Relaxed surfaces of Fe19Si12O48 (P-1)

Miller indices refer to the conventional cell with roughly a = 7.7 Å, b = 11.4 Å, c = 11.5 Å, alpha = 68.2°, beta = 74.6°, gamma = 81.7°. A slab's termination, or an adsorbate's site, needn't be the most stable one. Unless it was free, the lattice is the bulk crystal's, which may come from another functional.

A (1-10) slab (38 Fe, 96 O and 24 Si atoms, net moment 6.4 μB), relaxed in r2SCAN:
158
Lattice="11.2771 0 0 5.0824 13.0638 0 0 0 25.5348" pbc="T T F"
O 13.691 10.585 7.138
O 4.788 6.248 7.207
O 11.591 3.828 7.3
O 9.678 8.184 7.322
Fe 12.689 8.83 7.343
O 7.424 12.555 7.286
O 6.756 2.203 7.352
O 14.311 8.111 8.014
O 11.446 10.08 8.138
Si 3.594 6.595 8.209
Si 11.016 2.776 8.35
O 2.35 5.547 8.337
Si 8.993 7.152 8.345
Si 12.706 11.141 8.326
Si 6.827 11.494 8.318
O 11.739 1.342 8.441
Si 5.563 2.324 8.402
O 9.383 2.697 8.431
Fe 6.038 5.568 8.442
O 9.682 5.702 8.42
O 7.359 7.066 8.384
O 7.562 10.059 8.382
O 5.191 11.378 8.371
O 12.156 12.638 8.358
Fe 2.491 0.956 8.485
O 4.465 1.112 8.455
Fe 8.006 1.346 8.503
O 4.887 3.773 8.529
Fe 11.689 5.318 8.483
Fe 9.546 9.74 8.483
Fe 3.88 9.965 8.502
O 13.666 10.754 9.62
Fe 3.433 4.315 9.697
O 4.366 6.283 9.686
O 6.451 1.894 9.824
O 11.245 3.721 9.778
Fe 9.236 4.294 9.836
O 9.173 8.123 9.767
Fe 7.131 8.604 9.78
O 7.06 12.424 9.756
Fe 5.062 12.986 9.834
Fe 10.693 13.05 9.816
O 9.134 0.42 9.999
O 7.091 4.73 9.985
O 4.987 9.06 9.974
O 9.668 11.059 10.002
O 2.529 2.347 10.055
O 11.677 6.544 10.084
O 4.121 0.462 11.197
O 8.724 2.819 11.218
O 9.017 5.823 11.229
O 6.608 7.151 11.158
O 6.94 10.149 11.197
O 4.548 11.493 11.164
O 11.756 11.916 11.166
Si 9.462 1.392 11.311
O 11.095 1.415 11.256
Si 3.53 1.939 11.307
O 2.184 4.847 11.268
Si 7.385 5.747 11.279
Si 12.753 6.319 11.276
Fe 4.583 7.406 11.306
Fe 10.211 7.44 11.337
O 11.287 9.221 11.31
Si 5.309 10.078 11.264
Si 10.666 10.707 11.288
Fe 13.782 11.798 11.284
Fe 6.698 3.061 11.426
Fe 12.201 3.051 11.38
O 4.581 3.214 11.39
O 13.831 7.541 11.398
Fe 8.106 11.777 11.379
O 8.935 0.424 12.513
O 6.844 4.812 12.507
O 4.774 9.13 12.485
O 9.603 10.906 12.513
O 2.576 2.246 12.626
O 11.778 6.623 12.592
Fe 12.703 8.64 12.628
Fe 3.517 4.205 12.907
O 4.442 6.222 12.942
O 13.643 10.6 12.909
O 6.617 1.94 13.022
O 11.445 3.715 13.05
O 9.375 8.033 13.028
O 7.284 12.422 13.021
O 2.389 5.304 14.137
O 11.639 9.632 14.145
Fe 9.521 9.784 14.109
Fe 8.113 1.069 14.156
Si 5.553 2.139 14.246
O 4.932 3.624 14.225
Fe 6.009 5.406 14.198
Fe 11.637 5.44 14.229
Fe 4.018 9.795 14.155
Si 12.69 10.906 14.227
Si 6.758 11.453 14.224
Fe 2.437 1.048 14.251
O 9.279 2.697 14.338
Si 10.91 2.767 14.271
Si 3.467 6.527 14.259
O 7.203 7.023 14.306
Si 8.834 7.099 14.256
O 14.035 7.998 14.267
O 7.496 10.026 14.317
O 5.124 11.43 14.279
O 12.099 12.383 14.338
O 4.463 0.929 14.369
O 11.672 1.353 14.37
O 9.612 5.695 14.377
O 6.552 1.786 15.533
O 4.543 6.301 15.451
O 13.691 10.498 15.48
O 7.085 12.426 15.536
O 11.232 3.785 15.561
O 9.129 8.115 15.55
Fe 6.984 8.551 15.699
O 9.768 10.952 15.711
Fe 10.609 12.859 15.719
Fe 16.24 12.923 15.701
O 9.159 0.422 15.778
Fe 9.088 4.242 15.755
O 7.047 4.722 15.768
O 11.854 6.562 15.849
Fe 12.786 8.53 15.837
O 4.974 9.124 15.757
O 2.553 2.092 15.915
Fe 12.34 2.88 17.033
O 11.333 9.072 17.006
Fe 8.213 11.5 17.031
Fe 6.673 3.106 17.052
O 6.537 7.143 17.115
Fe 10.181 7.277 17.092
Fe 4.531 7.528 17.052
O 6.837 10.149 17.104
Si 10.657 10.521 17.133
O 4.48 11.503 17.094
O 11.754 11.734 17.08
Fe 13.728 11.889 17.05
O 4.064 0.207 17.177
Si 9.392 1.351 17.217
O 11.029 1.467 17.164
Si 3.513 1.704 17.209
O 8.657 2.786 17.153
Si 7.226 5.693 17.19
O 8.861 5.78 17.151
O 13.87 7.298 17.198
Si 5.204 10.07 17.185
Si 12.626 6.25 17.326
O 4.773 2.766 17.397
O 1.909 4.735 17.521
O 8.795 0.29 18.249
Fe 3.53 4.015 18.192
O 6.542 4.661 18.213
O 4.628 9.017 18.234
O 9.463 10.642 18.182
O 11.432 6.598 18.327
O 2.528 2.261 18.397

A (100) slab (38 Fe, 96 O and 24 Si atoms, net moment 6.4 μB), relaxed in r2SCAN:
158
Lattice="11.2259 0 0 4.1955 10.4676 0 0 0 28.8453" pbc="T T F"
O 6.865 4.389 7.045
O 3.467 7.94 7.429
O 11.985 7.003 7.456
O 6.563 7.039 7.629
O 8.675 9.899 7.66
Fe 5.614 3.361 8.02
Fe 7.135 8.92 8.035
Si 7.171 5.574 8.085
O 5.599 9.778 8.077
O 6.231 1.55 8.222
Si 13.374 7.313 8.191
O 11.368 9.748 8.228
O 10.143 0.662 8.287
Fe 10.452 6.53 8.356
Fe 4.702 6.612 8.371
Fe 8.188 1.061 8.451
Si 9.916 10.455 8.493
O 12.133 2.54 8.629
O 9.291 3.02 8.555
O 2.841 5.845 8.633
O 8.679 5.761 8.663
Si 10.609 2.13 8.836
O 3.859 3.194 8.81
Fe 4.009 9.338 8.802
Fe 1.922 4.179 8.99
O 6.034 5.12 9.27
O 11.344 5.024 9.539
O 13.333 8.367 9.459
O 4.932 7.78 9.931
O 7.484 8.616 9.912
Fe 9.257 4.311 10.06
Fe 11.708 9.176 10.148
O 9.811 10.178 10.126
O 10.833 7.416 10.181
Si 3.748 2.639 10.334
O 8.43 0.487 10.406
O 3.195 1.093 10.418
O 10.511 2.126 10.595
O 4.114 10.224 10.71
Fe 1.319 1.49 10.76
Si 6.278 7.937 10.778
O 2.391 3.465 10.882
Si 11.294 6.01 10.868
Si 9.838 0.68 11.131
O 5.069 2.904 11.202
O 7.803 3.769 11.248
Fe 5.985 4.735 11.249
Fe 8.279 9.938 11.244
O 6.771 6.558 11.511
O 10.064 5.339 11.702
O 12.661 6.091 11.712
O 4.318 5.388 12.103
O 6.269 8.966 12.084
O 11.715 9.085 12.274
O 9.04 8.418 12.4
Fe 2.43 4.526 12.63
O 9.793 0.419 12.725
O 1.391 1.102 12.737
O 3.722 7.969 12.733
Fe 4.587 9.805 12.722
Si 7.769 3.217 12.782
O 7.17 1.701 12.904
O 4.058 0.525 13.049
Fe 7.412 7.493 13.149
Fe 13.03 7.519 13.066
Fe 5.239 2.319 13.214
Si 10.437 8.545 13.153
Si 4.29 6.529 13.257
O 6.46 4.081 13.357
O 3.289 2.909 13.46
Si 2.725 1.381 13.589
O 9.116 3.428 13.633
Fe 8.101 0.158 13.723
O 11.986 4.288 13.71
Fe 10.112 5.185 13.665
O 11.022 7.147 13.824
O 2.982 5.97 14.125
O 5.658 6.709 14.13
O 8.414 6.068 14.388
O 10.394 9.565 14.457
O 13.151 8.924 14.715
O 4.601 9.663 14.72
O 7.786 8.486 15.022
O 2.627 0.877 15.135
Fe 6.512 5.007 15.123
O 5.497 1.737 15.212
Fe 8.696 10.448 15.18
Si 11.888 3.784 15.256
O 11.324 2.256 15.385
O 8.153 1.084 15.488
Fe 9.374 2.846 15.631
Si 14.518 9.104 15.588
Si 8.372 7.088 15.692
Fe 11.397 8.14 15.697
O 10.556 4.64 15.797
Fe 5.779 8.113 15.779
O 7.443 3.464 15.941
Si 6.844 1.948 16.063
O 1.997 4.063 16.108
O 4.82 4.746 16.12
Fe 2.995 5.827 16.123
O 3.86 7.664 16.112
Fe 0.957 0.639 16.215
O 9.769 7.215 16.446
O 7.093 6.548 16.571
O 14.491 10.245 16.743
O 12.539 6.667 16.762
O 6.147 9.542 17.133
O 8.744 10.294 17.143
O 12.037 9.074 17.335
Fe 8.628 0.43 17.596
O 6.81 1.396 17.598
O 9.544 2.262 17.643
Fe 10.529 5.695 17.601
Si 4.775 4.485 17.714
O 0.996 1.7 17.963
Si 7.515 9.623 17.977
Fe 2.069 3.675 18.085
O 3.469 5.409 18.135
Si 12.53 7.696 18.067
O 4.102 3.04 18.25
O 11.418 4.073 18.428
O 6.183 4.678 18.439
Si 10.865 2.526 18.512
O 8.997 5.455 18.719
Fe 7.101 6.457 18.697
O 7.976 8.217 18.664
Fe 5.356 0.854 18.785
O 11.324 7.017 18.933
O 13.877 7.853 18.915
O 3.269 0.141 19.307
O 5.476 7.266 19.386
O 8.579 0.045 19.575
Fe 1.465 0.987 19.855
O 10.754 1.972 20.035
Si 4.004 3.035 20.01
Fe 3.573 6.295 20.044
O 2.48 2.626 20.216
O 4.741 9.787 20.212
O 10.13 9.872 20.182
O 5.322 2.146 20.29
Fe 6.425 4.104 20.394
Si 8.893 5.178 20.353
Fe 14.106 9.021 20.474
Fe 8.357 9.103 20.49
O 8.382 3.615 20.623
O 4.47 4.504 20.558
O 7.441 5.885 20.618
Si 5.435 8.32 20.654
Fe 8.999 1.804 20.825
O 13.209 5.854 20.769
Fe 11.674 6.713 20.81
Si 11.637 10.058 20.76
O 10.133 5.734 21.185
O 12.245 8.594 21.216
O 4.116 7.693 21.416
O 6.823 8.63 21.39
O 7.748 0.776 21.8

A (01-1) slab (38 Fe, 96 O and 24 Si atoms, net moment 7.6 μB), relaxed in r2SCAN:
158
Lattice="7.5938 0 0 2.9276 18.0449 0 0 0 27.6939" pbc="T T F"
O 9.273 13.506 6.891
O 7.834 15.88 7.403
O 8.05 3.6 7.497
O 5.583 2.553 7.684
O 1.95 10.391 7.71
O 0.343 0.991 7.799
O 3.027 4.901 7.827
Si 8.891 14.747 7.841
Si 7.106 2.378 8.104
Fe 9.512 12.152 8.169
Si 1.565 4.367 8.387
Fe 4.115 3.333 8.519
O 2.658 15.438 8.495
Fe 7.31 17.261 8.568
Fe 2.82 17.35 8.591
O 7.893 8.576 8.713
O 0.947 5.729 9.01
Fe 3.032 6.538 9.027
Si 1.641 9.452 8.997
O 4.821 10.278 9.126
O 8.393 13.856 9.201
O 3.475 0.778 9.349
O 3.432 12.64 9.318
O 8.841 17.73 9.279
O 2.824 8.372 9.434
O 2.166 3.285 9.475
Fe 7.286 7.054 9.453
Fe 1.411 1.355 9.739
O 5.361 6.97 9.745
O 7.272 2.428 9.769
O 6.539 16.033 9.897
Si 4.456 11.57 9.982
O 4.165 17.403 9.976
Fe 6.67 13.909 10.094
O 9.038 10.565 10.187
Fe 2.638 14.289 10.318
Fe 4.661 8.948 10.457
O 4.546 2.862 10.604
O 5.788 12.315 10.583
O 3.472 5.496 10.74
Si 5.117 16.331 10.677
Si 3.977 1.336 10.824
O 4.483 14.85 10.887
Fe 6.401 3.352 11.191
Si 4.853 6.245 11.179
O 7.817 7.233 11.264
Fe 2.694 3.805 11.437
O 3.903 10.877 11.429
O 6.403 9.537 11.503
O 2.523 1.586 11.597
O 9.565 15.812 11.557
O 4.962 0.426 11.699
O 5.983 5.214 11.717
O 9.537 13.061 11.711
Fe 7.701 16.492 11.826
Fe 1.972 10.976 11.939
O 7.159 14.419 12.04
O 0.783 3.935 12.058
O 4.578 7.542 12.121
Si 7.483 8.563 12.167
O 5.623 16.797 12.173
Fe 5.781 11.247 12.391
O 8.852 9.257 12.69
Si 8.256 13.38 12.659
Fe 7.693 5.866 12.791
O 7.69 11.826 12.828
Fe 5.214 14.745 12.869
O 2.997 17.921 12.937
O 6.511 2.461 12.986
Si 10.097 16.366 13.007
Fe 1.926 0.461 13.227
O 3.326 4.072 13.312
Si 7.876 3.212 13.482
O 5.191 12.839 13.5
Fe 5.841 0.708 13.595
O 1.906 6.399 13.583
O 6.984 7.771 13.554
O 3.568 15.417 13.745
O 8.63 16.59 13.775
O 5.16 10.058 13.918
O 2.628 11.231 13.949
O 3.879 0.832 14.14
O 1.363 2.204 14.111
Fe 5.021 7.895 14.099
Si 2.986 5.391 14.212
O 8.599 13.809 14.194
O 7.536 4.531 14.382
Fe 1.343 8.142 14.466
O 4.352 6.142 14.708
Si 3.693 10.282 14.687
O 3.199 8.727 14.757
Fe 8.576 11.903 14.825
Fe 3.169 2.737 14.903
O 6.1 14.822 14.866
Si 5.534 13.268 15.034
O 4.938 17.391 15.004
Fe 8.009 15.401 15.303
Si 3.379 0.04 15.527
O 8.167 9.851 15.521
O 6.284 1.061 15.573
O 2.486 4.668 15.635
O 6.631 12.228 15.654
Fe 4.224 15.672 15.755
Fe 6.089 10.156 15.868
O 4.879 3.389 15.977
O 5.9 8.177 15.995
O 4.253 13.586 15.983
O 8.339 7.017 16.097
O 4.225 10.835 16.137
O 7.387 17.111 16.191
Fe 8.168 4.798 16.257
O 9.887 15.771 16.265
O 3.046 1.37 16.43
Si 6.009 2.358 16.515
Fe 4.461 5.251 16.503
O 9.307 11.797 16.806
Si 6.885 7.267 16.87
O 7.391 3.107 16.954
Si 8.672 10.317 17.017
O 6.317 5.741 17.09
O 8.002 14.333 17.111
Fe 9.129 17.7 17.237
Fe 3.558 12.359 17.376
O 4.752 16.083 17.507
Fe 7.12 12.739 17.6
O 2.031 9.245 17.717
Si 9.334 15.078 17.712
O 7.251 10.615 17.797
O 5.501 1.633 17.949
O 3.59 6.175 17.925
Fe 1.858 7.248 17.955
Fe 3.576 1.549 18.241
O 1.102 5.318 18.219
O 0.444 0.231 18.26
O 7.387 7.825 18.345
O 4.949 8.918 18.414
O 2.764 14.008 18.376
O 5.397 12.791 18.493
O 8.969 16.37 18.567
Fe 7.83 2.065 18.666
O 2.322 2.874 18.683
Si 4.556 17.196 18.697
O 2.969 0.027 18.981
Fe 3.376 9.298 19.103
Fe 6.48 9.387 19.126
Fe 6.747 5.27 19.174
O 3.538 11.21 19.199
Si 1.704 4.236 19.307
Fe 4.278 14.496 19.525
Si 3.756 6.225 19.59
O 7.835 3.702 19.867
O 2.925 7.612 19.895
Si 4.899 11.901 19.853
O 5.279 6.05 20.01
O 4.246 16.257 19.984
O 2.812 5.003 20.196
O 5.956 10.768 20.291
O 4.517 13.142 20.803
